Relaxed crystal structures

Li4Be2CO2 (P-3m1), relaxed in r2SCAN:
{"group": "P-3m1", "cell": {"a": 3.121, "c": 8.029}, "sites": [["C", "1a", 0, 0, 0], ["Be", "2d", "1/3", "2/3", 0.0691], ["O", "2d", "1/3", "2/3", 0.3331], ["Li", "2c", 0, 0, 0.2565], ["Li", "2d", "1/3", "2/3", 0.5847]]}

Li4Be2CO2 (R-3m), relaxed in r2SCAN:
{"group": "R-3m", "cell": {"a": 3.138, "c": 22.919}, "sites": [["C", "3a", 0, 0, 0], ["Be", "6c", 0, 0, 0.307], ["O", "6c", 0, 0, 0.2242], ["Li", "6c", 0, 0, 0.4144], ["Li", "6c", 0, 0, 0.1366]]}

Li2Al2CO2 (R-3m), relaxed in r2SCAN:
{"group": "R-3m", "cell": {"a": 3.201, "c": 23.546}, "sites": [["C", "3a", 0, 0, 0], ["Al", "6c", 0, 0, 0.2912], ["O", "6c", 0, 0, 0.2193], ["Li", "6c", 0, 0, 0.1353]]}

Li2Cr2CO2 (R-3m), relaxed in r2SCAN:
{"group": "R-3m", "cell": {"a": 3.058, "c": 22.32}, "sites": [["C", "3a", 0, 0, 0], ["Cr", "6c", 0, 0, 0.3801], ["O", "6c", 0, 0, 0.2265], ["Li", "6c", 0, 0, 0.1344]]}

LiCo(CO3)2 (R-3), relaxed in r2SCAN:
{"group": "R-3", "cell": {"a": 4.49, "c": 14.616}, "sites": [["Li", "3a", 0, 0, 0], ["Co", "3b", 0, 0, 0.5], ["C", "6c", 0, 0, 0.2411], ["O", "18f", 0.2759, -0.0188, 0.2428]]}

LiAl(CO3)2 (R-3), relaxed in r2SCAN:
{"group": "R-3", "cell": {"a": 4.527, "c": 14.644}, "sites": [["Li", "3a", 0, 0, 0], ["Al", "3b", 0, 0, 0.5], ["C", "6c", 0, 0, 0.2417], ["O", "18f", 0.2671, -0.0299, 0.2425]]}

LiAl(CO3)2 (R-3), relaxed in HSE06:
{"group": "R-3", "cell": {"a": 4.528, "c": 14.811}, "sites": [["Li", "3a", 0, 0, 0], ["Al", "3b", 0, 0, 0.5], ["C", "6c", 0, 0, 0.2409], ["O", "18f", 0.2647, -0.0317, 0.2418]]}
